Relaxed surfaces of LaKF4 (P-6)

Miller indices refer to the conventional cell with roughly a = 6.5 Å, c = 7.6 Å. A slab's termination, or an adsorbate's site, needn't be the most stable one. Unless it was free, the lattice is the bulk crystal's, which may come from another functional.

A (10-11) slab (72 F, 18 K and 18 La atoms), relaxed in r2SCAN with the first 38 atoms held:
108
Lattice="9.9868 0 0 -4.2501 12.3173 0 0 0 29.2109" pbc="T T F"
F 2.018 2.446 12.344
F -0.107 8.604 12.344
K 6.48 2.236 13.109
K 4.355 8.395 13.109
F 4.215 0.642 13.189
F 9.247 2.081 13.16
F 2.09 6.8 13.189
F 7.121 8.24 13.16
F 0.44 4.433 13.475
La 2.934 4.458 13.497
F 4.898 5.884 13.519
F -1.685 10.591 13.475
La 0.809 10.617 13.497
F 2.773 12.043 13.519
K 1.487 0.513 13.863
K -0.638 6.672 13.863
F 7.56 4.53 14.227
F 5.435 10.689 14.227
F 4.816 3.479 14.676
F 2.691 9.638 14.676
F 1.834 2.97 15.19
F -0.291 9.128 15.19
La -0.638 3.226 15.371
La -2.763 9.384 15.371
F 7.378 1.733 15.683
La 5.776 5.439 15.738
F 3.351 5.483 15.657
F 5.253 7.892 15.683
F 1.226 11.642 15.657
La 3.651 11.597 15.738
F -0.124 0.819 15.771
F -2.249 6.978 15.771
K 4.355 1.503 16.125
K 2.23 7.661 16.125
F 0.147 5.418 16.256
F -1.978 11.577 16.256
F 7.755 4.425 16.867
F 5.63 10.584 16.867
F 7.053 1.032 7.608
K 0.712 0.305 8.587
K -1.348 6.383 8.613
F 6.232 4.871 8.839
K 1.515 11.221 8.834
F -0.938 3.914 8.913
F 1.281 6.172 8.909
F -3.123 10.068 8.879
F 4.615 2.487 9.032
F 2.556 8.737 8.951
F -0.949 12.228 8.991
La 6.986 2.641 9.127
K 3.437 4.692 9.074
F 4.206 11.033 9.114
La 4.848 8.909 9.283
F 1.782 2.527 9.713
F -0.373 8.635 9.697
F 6.843 7.745 10.027
F 9.029 1.589 10.108
F 3.973 7.159 10.645
F 6.079 1.007 10.716
La 3.593 1.249 10.815
La 1.457 7.441 10.795
La 0.063 3.521 11.101
La -2.002 9.694 11.076
F -0.518 5.934 11.188
F -2.658 12.036 11.231
F 7.645 3.586 11.273
F 2.064 5 11.271
F 5.531 9.735 11.306
F -0.016 11.114 11.266
K 6.357 5.72 11.459
K 4.357 11.972 11.596
F 4.426 3.488 11.814
F 2.345 9.574 11.821
K 0.035 10.438 17.545
K 2.194 4.226 17.624
F 4.977 4.022 17.716
F -0.041 2.581 17.839
F -2.185 8.715 17.84
F 2.827 10.132 17.831
F 8.287 0.206 17.968
F 2.77 1.714 18.03
La -1.321 6.414 17.996
F 6.171 6.417 17.998
F 0.615 7.896 17.957
La 0.795 0.252 18.062
K 7.195 2.449 18.326
K 4.988 8.662 18.446
F 5.451 0.467 18.613
F 3.327 6.584 19.016
F 0.601 5.553 19.339
F -1.561 11.629 19.307
F 7.654 4.865 19.623
F 5.435 11.011 19.66
La 5.236 5.137 19.808
La 2.915 11.473 19.888
La 1.502 7.726 20.04
F 0.881 9.913 19.98
La 3.8 1.371 20.115
F 1.44 1.382 20.342
F 3.243 3.808 20.269
F -0.806 7.555 20.298
F 5.658 2.892 20.426
F 8.14 1.102 20.506
K -0.301 3.242 20.458
K -2.497 9.461 20.464
F 5.754 7.12 20.739
F 3.28 9.158 20.671
F 5.33 0.043 21.292
